Relaxed structures: amorphous Ge47S30Te23

A learned potential made each cell by melting and quenching, and DFT then relaxed it at 0 K.

A cell of the glass, with its volume free (Ge47S30Te23), relaxed in r2SCAN+rVV10:
100
Lattice="13.8457 0 0 0 13.8457 0 0 0 13.8457" pbc="T T T"
Ge 0.225 2.936 0.066
S 12.43 7.845 0.292
S 2.618 8.546 0.323
Te 8.462 11.46 0.59
Ge 8.69 1.84 1.283
Te 4.243 12.351 1.274
Ge 4.189 7.409 1.408
Te 11.59 2.216 1.503
Te 3.508 4.947 1.849
Ge 9.302 5.778 1.839
Ge 8.135 7.916 1.786
Ge 0.389 10.899 1.771
Ge 0.853 4.68 1.876
S 1.115 0.636 2.073
Ge 13.387 6.848 2.097
Ge 9.805 9.791 2.207
S 12.248 11.955 2.473
Ge 12.863 0.278 2.694
Te 7.741 3.918 2.715
Ge 2.088 12.496 2.797
Te 8.192 13.602 2.961
Ge 5.849 11.142 3.085
Te 0.509 8.837 3.588
Te 11.293 6.197 3.662
Te 4.516 8.596 3.74
S 4.557 1.101 3.803
S 0.455 4.017 3.951
Ge 7.094 7.892 4.028
Ge 11.501 8.951 4.497
Te 8.639 9.922 4.725
Ge 5.001 3.113 4.828
S 12.602 0.448 4.949
Ge 10.884 12.532 4.904
Ge 2.996 13.647 4.909
Ge 2.115 5.364 4.993
S 4.498 11.649 5.087
Te 10.281 2.996 5.409
Ge 7.609 0.368 5.488
S 7.361 6.238 5.52
Ge 0.468 12.422 5.926
Ge 12.313 4.774 6.298
Te 2.7 3.055 6.402
S 6.693 2.178 6.514
S 12.2 11.214 6.451
Ge 5.953 12.65 6.494
S 0.722 6.444 6.685
S 9.339 13.452 6.807
Ge 8.305 3.933 7.039
Ge 11.592 8.14 7.112
Te 2.146 10.062 7.074
Ge 10.923 1.323 7.425
Te 4.376 6.701 7.371
Ge 6.922 7.58 7.432
S 10.843 6.095 7.558
Te 4.224 0.069 7.988
Te 7.198 10.804 8.043
S 0.332 13.621 7.975
Ge 0.025 9.098 8.376
Ge 12.068 12.564 8.469
Te 13.164 3.368 8.587
Ge 1.207 5.292 8.559
S 10.201 9.252 8.585
Ge 3.55 4.14 8.751
S 9.386 2.588 8.855
Ge 3.053 11.749 8.877
Te 7.705 6.102 9.581
Ge 3.731 7.295 9.806
Ge 5.149 10.805 9.806
S 13.312 10.813 9.884
S 5.983 2.526 9.987
Ge 7.861 12.662 9.968
Ge 7.927 1.346 10.057
Ge 1.052 12.542 10.135
Ge 9.543 7.821 10.205
Te 2.257 2.154 10.33
Te 1.119 7.461 10.302
Ge 11.507 3.54 10.8
S 11.54 6.893 10.822
S 5.015 8.819 10.824
S 9.893 12.274 10.916
Ge 4.542 0.827 11.115
S 12.04 1.21 11.088
S 6.242 11.973 11.426
Te 4.211 5.523 11.739
S 8.538 9.049 11.739
Ge 6.563 3.795 12.017
Ge 0.214 0.336 12.159
S 8.47 1.596 12.181
S 13.302 4.592 12.326
S 2.191 11.474 12.343
Ge 10.23 10.445 12.53
Ge 10.469 0.169 12.65
Ge 2.684 3.402 12.684
Ge 11.721 6.131 12.912
Ge 0.155 10.464 12.969
S 12.757 12.478 13.009
Ge 4.028 10.234 13.255
Te 4.905 2.158 13.589
S 9.967 4.967 13.661
Te 6.365 7.434 13.824

A cell of the glass, with its volume free (Ge47S30Te23), relaxed in r2SCAN+rVV10:
100
Lattice="13.8812 0 0 0 13.8812 0 0 0 13.8812" pbc="T T T"
S 2.709 8.946 0.049
S 4.562 5.904 0.323
Te 2.742 2.559 0.449
Ge 0.415 8.538 0.545
Ge 4.427 12.065 0.551
Te 7.73 7.054 0.739
Ge 12.028 11.289 0.963
Ge 5.273 2.742 1.054
S 6.322 10.748 1.174
S 10.956 3.715 1.329
S 11.579 7.16 1.273
Te 11.839 0.023 1.359
Ge 2.236 10.941 1.369
Ge 8.806 3.229 1.643
Te 0.881 5.843 1.835
Ge 3.546 7.463 1.816
Ge 9.762 8.458 1.823
Ge 9.137 13.652 1.864
Te 5.675 0.155 1.968
Ge 5.847 8.588 2.019
Ge 7.741 5.145 2.674
Te 1.818 13.732 2.722
Ge 11.561 5.252 2.976
S 8.836 1.633 3.237
Ge 5.551 4.072 3.194
Te 12.828 10.252 3.228
S 3.243 10.2 3.409
S 13.492 2.343 3.727
Ge 6.318 11.167 3.676
Ge 13.162 13.824 3.816
Te 9.026 11.89 3.881
S 6.786 8.898 4.023
Ge 10.372 9.453 4.191
Ge 1.95 2.413 4.329
Ge 1.835 5.168 4.382
Te 4.309 5.984 4.357
Te 9.355 6.088 4.39
Ge 2.54 12 4.534
S 5.357 2.391 4.737
Ge 11.413 3.019 4.706
Te 12.685 6.978 5.469
S 4.279 12.968 5.569
Ge 8.185 0.6 5.74
Te 10.902 0.543 5.926
Ge 1.514 7.328 5.874
S 0.882 11.517 5.976
S 1.58 1.657 6.551
Ge 5.977 2.954 6.802
S 8.172 2.686 6.944
Ge 3.278 0.352 7.122
Te 12.227 4.207 7.054
S 3.899 9.92 7.185
Te 11.3 10.688 7.212
S 5.601 5.098 7.428
S 1.885 5.788 7.609
Ge 12.638 8.5 7.582
Ge 9.901 5.558 7.854
S 8.085 8.571 7.886
Ge 2.005 10.929 7.856
Te 8.013 12.552 7.95
S 5.077 1.317 8.094
Ge 11.075 1.937 8.24
S 2.578 12.916 8.853
S 11.553 7.121 9.047
Ge 0.693 9.081 9.047
Ge 9.273 10.24 8.983
Te 13.116 0.416 9.068
Ge 4.192 8.805 9.123
Ge 2.333 7.181 9.296
Ge 9.311 0.391 9.469
Ge 6.577 8.486 9.528
Ge 6.03 4.819 9.611
S 10.03 4.167 9.765
Ge 1.397 1.82 10.097
S 7.535 1.391 10.435
Ge 7.986 3.571 10.395
Te 0.039 4.184 10.445
Ge 5.116 11.845 10.421
Ge 10.73 8.699 10.583
Te 4.082 3.581 10.799
S 6.488 6.659 10.801
S 3.532 10.109 10.812
Ge 2.249 5.437 11.186
Ge 13.131 9.255 11.161
Te 7.261 10.224 11.326
Te 10.226 12.702 11.407
Ge 12.23 0.511 11.565
S 9.942 7.12 11.974
S 11.122 2.332 12.189
S 13.704 7.343 12.328
S 4.771 13.053 12.436
S 7.914 4.216 12.541
Te 0.719 0.767 12.646
Te 13.83 11.145 12.871
Ge 12.927 3.556 13.034
Ge 11.704 6.09 13
Ge 7.436 13.617 13.615
Ge 7.44 2.34 13.672
Ge 2.541 5.124 13.725
Te 9.864 10.339 13.808

A cell of the glass, with its volume free (Ge47S30Te23), relaxed in r2SCAN+rVV10:
100
Lattice="13.9773 0 0 0 13.9773 0 0 0 13.9773" pbc="T T T"
Ge 5.129 8.987 0.011
S 4.184 11.296 0.308
S 7.422 2.587 0.438
Te 7.952 12.221 0.486
Ge 9.586 2.932 0.567
Te 3.755 0.707 0.847
Te 0.274 3.31 0.964
S 10.263 4.985 1.061
S 12.978 8.333 1.081
Ge 2.03 10.805 1.113
Te 4.121 4.748 1.303
Ge 0.889 7.184 1.333
S 2.627 8.591 1.361
S 10.831 1.486 1.721
Ge 2.584 2.739 2.024
Te 9.497 8.458 2.152
S 5.999 9.3 2.345
Ge 5.467 11.666 2.347
Ge 9.033 10.968 2.503
Ge 6.387 2.652 2.572
S 11.031 11.932 2.671
Ge 1.736 12.839 2.846
S 7.416 4.837 3.299
Ge 13.102 4.684 3.641
Ge 5.258 5.691 3.551
Ge 9.872 1.601 3.724
Te 1.266 6.259 3.715
S 7.756 1.089 3.795
Ge 4.497 8.151 3.774
S 0.382 9.767 4.044
S 7.835 11.307 4.393
Te 2.117 1.808 4.452
Te 3.535 11.701 4.522
Ge 13.858 12.052 4.571
Te 11.351 6.68 4.697
S 10.294 3.579 4.761
Ge 11.469 11.304 4.776
Ge 12.403 9.016 5.048
S 11.083 0.397 5.145
Ge 2.457 9.231 5.19
Ge 7.882 7.88 5.253
Ge 0.395 3.54 5.562
Ge 7.691 3.932 5.584
Te 4.642 4.408 5.758
S 5.591 8.37 5.901
Ge 9.338 11.699 6.083
Ge 11.032 2.206 6.542
S 8.256 5.988 6.738
S 0.583 12.398 6.732
Te 6.189 0.647 6.903
S 13.241 2.274 7.088
S 12.952 9.048 7.209
Ge 1.034 10.101 7.224
Te 9.042 9.271 7.297
Ge 5.206 6.504 7.448
Ge 10.488 6.874 7.376
Ge 1.278 4.919 7.62
Te 2.586 7.168 7.933
Ge 7.758 12.68 7.999
Ge 9.054 2.599 8.16
S 2.52 0.896 8.252
S 13.281 5.648 8.443
S 4.281 11.623 8.378
Ge 12.667 12.087 8.404
Ge 4.472 13.885 8.659
S 4.581 3.764 9.251
Te 9.538 0.258 9.437
S 10.441 4.211 9.375
Ge 6.06 9.098 9.463
Ge 2.421 4.079 9.737
Ge 12.851 3.839 9.818
Te 0.62 10.455 9.817
Te 12.964 0.162 10.121
Ge 1.552 0.151 10.193
Ge 10.743 10.404 10.288
Ge 3.262 11.078 10.324
S 10.924 8.122 10.416
Te 7 6.699 10.534
S 7.434 3.148 10.732
Ge 13.225 7.675 10.717
Te 7.892 10.806 10.735
S 4.897 13.975 10.996
S 4.327 9.252 11.05
Te 2.47 6.236 11.314
Ge 9.345 4.259 11.389
Ge 5.343 4.49 11.359
Te 1.82 2.365 11.686
Ge 8.153 1.093 11.816
Ge 2.942 12.91 11.943
Te 12.574 5.439 12.283
Ge 4.432 2.007 12.413
S 10.268 2.328 12.429
Ge 13.343 9.184 12.948
Te 11.29 10.884 12.99
Ge 9.745 6.215 13.14
S 0.991 10.812 13.059
Ge 7.409 9.954 13.166
Te 7.03 6.38 13.335
Ge 1.012 5.437 13.493
Ge 9.634 8.834 13.553

A cell of the glass, with its volume free (Ge47S30Te23), relaxed in r2SCAN+rVV10:
100
Lattice="14.0291 0 0 0 14.0291 0 0 0 14.0291" pbc="T T T"
S 8.508 3.118 0.017
S 3.748 6.038 0.074
Te 11.193 7.867 0.142
Te 7.413 6.931 0.308
Ge 5.022 7.917 0.327
S 0.11 5.341 0.488
S 2.897 11.438 0.577
S 0.147 1.217 0.856
Ge 8.979 9.073 1.105
S 1.046 8.279 1.318
Ge 12.616 3.793 1.41
Ge 8.035 1.364 1.541
Te 10.372 11.743 1.927
Ge 12.808 10.95 2.047
Ge 1.907 6.079 2.066
Te 10.605 5.435 2.25
Ge 12.89 8.509 2.174
Ge 2.525 9.942 2.186
S 4.481 8.767 2.361
Te 10.737 1.287 2.453
Te 3.183 1.96 2.631
S 13.99 12.284 3.327
S 7.217 2.913 3.363
Te 6.28 12.724 3.366
Ge 13.635 3.771 3.711
Te 8.746 8.932 3.72
Ge 7.73 6.328 3.763
S 0.225 5.937 3.977
Ge 12.171 6.967 4.026
Ge 10.369 3.479 4.145
Ge 5.102 2.903 4.222
Ge 1.662 11.095 4.284
Ge 4.335 5.305 4.394
Ge 1.602 2.652 4.549
S 0.608 0.734 5.235
Ge 9.814 12.572 5.22
Ge 8.658 1.999 5.323
Ge 6.76 10.795 5.294
Ge 6.964 0.099 5.399
S 12.213 3.59 5.426
S 9.37 5.723 5.457
Te 0.648 8.967 5.464
Ge 3.18 12.828 5.537
S 6.135 6.311 5.634
Ge 3.211 8.139 5.811
S 10.657 0.59 6.074
Te 2.752 4.215 6.31
Ge 10.678 7.669 6.299
Te 4.946 1.37 6.441
Te 11.718 10.933 6.379
Te 4.328 10.554 6.711
S 7.843 12.541 6.797
Ge 7.806 5.509 7.179
Ge 0.114 0.604 7.439
Te 8.248 8.842 7.52
Te 8.147 3 7.681
Te 1.865 12.775 7.956
Ge 11.68 0.253 8.075
S 0.352 2.692 8.24
Ge 2.721 7.563 8.261
Ge 0.244 10.143 8.308
Te 11.405 5.996 8.441
Ge 11.097 11.959 8.663
Te 5.094 6.591 8.934
S 1.168 6.1 8.969
Ge 13.46 7.666 9.157
Ge 8.808 6.8 9.311
Ge 9.195 10.455 9.384
S 11.214 1.739 9.708
S 2.264 9.419 9.653
Te 3.561 2.66 10.016
Te 6.649 11.005 10.047
Ge 13.304 2.404 10.177
Te 13.034 11.707 10.342
S 10.126 8.825 10.583
Ge 4.472 4.939 10.802
Te 7.548 0.877 10.861
S 13.12 4.345 11.265
S 0.26 0.831 11.424
S 13.512 7.816 11.493
Te 3.791 13.029 11.509
S 6.586 4.723 11.591
Ge 6.971 8.648 11.694
Ge 1.654 8.612 11.821
Ge 6.364 12.871 11.914
Ge 2.705 6.195 12.047
Ge 11.779 9.799 12.043
Ge 3.564 1.46 12.338
S 9.947 11.682 12.27
Ge 6.89 2.726 12.586
Ge 0.962 4.406 12.563
S 4.826 9.212 12.581
Ge 1.558 11.213 12.787
Ge 1.262 1.974 13.096
Ge 8.195 10.443 13.17
Ge 11.402 12.882 13.684
S 5.113 2.115 13.813
S 13.352 11.32 13.894
Ge 11.966 1.766 14.022
S 6.929 12.165 13.957

A cell of the glass, with its volume free (Ge47S30Te23), relaxed in r2SCAN+rVV10:
100
Lattice="13.9664 0 0 0 13.9664 0 0 0 13.9664" pbc="T T T"
Ge 8.429 9.177 0.159
Te 3.152 12.889 0.154
S 8.906 5.577 0.322
Ge 10.585 0.301 0.646
Ge 4.412 2.747 0.71
Ge 5.065 7.273 0.654
S 0.493 3.384 0.84
S 4.6 9.528 0.924
Ge 7.771 3.525 1.14
Ge 13.178 1.588 1.273
Ge 11.115 5.571 1.25
Ge 13.554 8.123 1.471
S 3.167 6.354 1.628
Ge 7.606 7.172 1.624
S 11.262 8.114 1.576
Te 8.349 11.21 1.813
Ge 10.932 11.956 1.788
S 0.605 10.079 1.89
S 11.149 2.094 2.005
Te 5.427 0.805 2.181
Ge 3.735 4.366 2.441
Ge 5.466 10.375 2.885
S 0.166 6.625 2.978
Te 0.447 0.146 3.084
S 5.718 4.595 3.54
Ge 10.938 9.027 3.784
S 10.515 13.042 3.92
Ge 6.245 2.442 4.037
Te 10.843 4.906 3.953
S 8.852 8.004 3.952
Ge 1.434 9.805 3.979
S 8.51 2.352 4.117
Te 1.964 3.562 4.18
Te 3.157 11.803 4.157
Ge 12.432 6.941 4.47
Te 5.346 8.196 4.584
Ge 12.51 13.684 4.815
Ge 2.808 7.982 4.986
Ge 9.589 11.112 5.114
S 7.336 12.444 5.344
S 13.621 9.887 5.373
Ge 1.996 5.751 5.594
Ge 9.75 6.772 5.682
Ge 9.188 1.905 6.238
Te 5.283 1.685 6.326
Te 11.815 1.783 6.262
Te 7.418 5.551 6.395
Ge 13.133 11.847 6.379
Te 13.635 6.179 6.67
Ge 3.958 11.137 6.655
Ge 7.432 0.257 6.828
Ge 6.432 11.225 7.095
Te 3.807 5.097 7.344
Ge 3.035 8.937 7.297
S 7.84 9.45 7.272
Te 10.815 11.676 7.513
Ge 8.676 3.745 7.847
Te 2.889 13.161 7.999
Ge 6.742 7.589 8.179
Ge 0.751 11.681 8.293
S 1.188 9.484 8.495
Te 11.01 4.572 8.737
Ge 4.266 7.254 8.816
Te 7.056 12.884 9.001
Ge 9.924 8.984 9.13
Ge 2.351 3.095 9.248
S 0.617 4.676 9.423
Te 7.004 2.781 9.594
Ge 12.22 2.218 9.927
Te 12.574 8.121 10.134
S 13.459 12.204 10.094
S 10.303 0.972 10.157
Te 8.251 6.998 10.308
Ge 3.893 10.977 10.274
S 5.897 9.791 10.357
Ge 5.383 5.713 10.827
Ge 2.567 7.714 10.951
S 9.517 10.498 10.988
S 3.485 4.129 11.132
Ge 9.124 2.602 11.184
Ge 10.21 4.988 11.321
Ge 13.519 10.32 11.34
S 4.842 0.855 11.446
Ge 1.542 5.393 11.365
Te 1.154 1.454 11.461
Ge 7.364 10.194 12.038
Ge 4.76 12.613 11.999
S 11.999 3.366 12.1
S 4.464 7.324 12.276
Te 1.994 9.98 12.299
Ge 11.752 7.066 12.493
Ge 0.225 3.642 12.589
S 6.876 12.289 12.658
Ge 10.561 9.306 12.793
Ge 3.278 1.279 12.996
S 12.246 10.805 13.154
Te 8.398 1.362 13.399
S 13.941 7.402 13.41
S 12.615 0.308 13.516
S 5.976 3.97 13.637

A cell of the glass, with its volume free (Ge47S30Te23), relaxed in r2SCAN+rVV10:
100
Lattice="13.9889 0 0 0 13.9889 0 0 0 13.9889" pbc="T T T"
Ge 2.592 8.002 0.116
Te 12.19 1.922 0.233
Ge 0.715 3.391 0.16
S 1.786 11.166 0.223
Te 8.251 0.237 0.343
S 10.538 4.986 0.755
S 10.915 8.604 0.797
Ge 4.575 9.417 0.805
Te 6.726 7.978 1.033
Te 7.202 4.066 1.176
Te 2.303 1.486 1.53
Ge 5.914 13.908 1.528
Ge 5.185 5.864 1.551
Ge 0.674 12.763 1.558
Ge 13.556 6.313 1.888
Ge 10.266 11.365 1.91
Ge 11.104 6.697 2.043
S 0.192 4.264 2.414
Te 1.465 8.054 2.525
Te 12.888 10.874 2.747
S 6.495 12.057 2.704
Ge 4.621 10.734 2.917
Ge 2.986 5.584 2.952
S 10.604 13.582 3.038
S 5.861 1.513 3.171
Ge 3.948 3.002 3.179
Te 2.517 11.898 3.738
S 9.64 2.682 3.782
Ge 9.781 7.109 4.127
Te 7.502 5.874 4.297
Ge 12.423 12.905 4.3
Te 0.083 0.861 4.374
Te 9.562 9.617 4.515
Ge 9.273 0.604 4.663
S 5.292 9.479 4.737
Ge 6.795 0.018 5.083
S 3.251 2.522 5.358
Ge 8.628 3.766 5.445
S 13.236 5.93 5.429
Te 3.261 6.407 5.518
Ge 12.517 2.537 5.899
Ge 4.327 13.518 5.939
Ge 11.072 6.229 6.049
S 0.406 9.323 5.962
Ge 5.003 4.185 6.118
Ge 4.128 10.934 6.167
Ge 7.411 9.415 6.26
S 11.718 12.431 6.343
Ge 10.966 0.596 6.514
Ge 1.874 4.25 6.5
Te 7.112 2.156 6.844
Te 8.142 11.989 6.848
S 10.076 4.482 7.041
Ge 13.646 7.511 6.991
Ge 2.096 10.031 7.296
S 6.375 6.467 7.595
S 11.513 7.715 7.679
S 5.235 10.099 8.146
Te 13.881 1.902 8.241
S 4.749 13.775 8.235
Ge 6.183 12.094 8.544
Te 3.772 3.859 8.553
S 0.948 6.687 8.637
Ge 2.831 8.054 8.667
Te 9.837 0.793 8.84
Ge 4.695 6.317 9.05
Te 0.852 11.754 9.175
S 8.127 8.759 9.397
Ge 7.79 6.325 9.53
Te 11.038 11.173 9.786
Ge 13.229 9.574 9.851
Ge 12.168 0.884 9.984
Ge 0.688 3.708 10.202
Ge 3.34 11.425 10.269
S 6.757 12.224 10.671
S 3.001 9.071 10.789
Ge 9.693 9.257 10.849
S 5.864 6.299 10.934
S 12.64 4.473 11.044
Ge 13.69 13.362 11.21
S 10.815 7.355 11.353
Ge 6.474 9.971 11.365
Te 9.006 3.508 11.537
Te 1.408 1.396 11.595
Ge 11.632 2.624 11.705
Te 5.003 1.896 11.958
Ge 1.294 7.773 11.951
Ge 9.542 12.478 12.03
S 13.601 9.561 12.284
S 8.643 10.236 12.632
Ge 3.191 12.19 12.798
Ge 12.152 7.974 13.037
Ge 7.258 2.361 13.155
Ge 8.712 5.693 13.449
S 5.221 11.097 13.407
Te 3.452 5.543 13.571
S 13.538 6.304 13.577
Ge 13.021 13.414 13.611
S 11.185 12.016 13.694
Ge 4.035 0.354 13.854
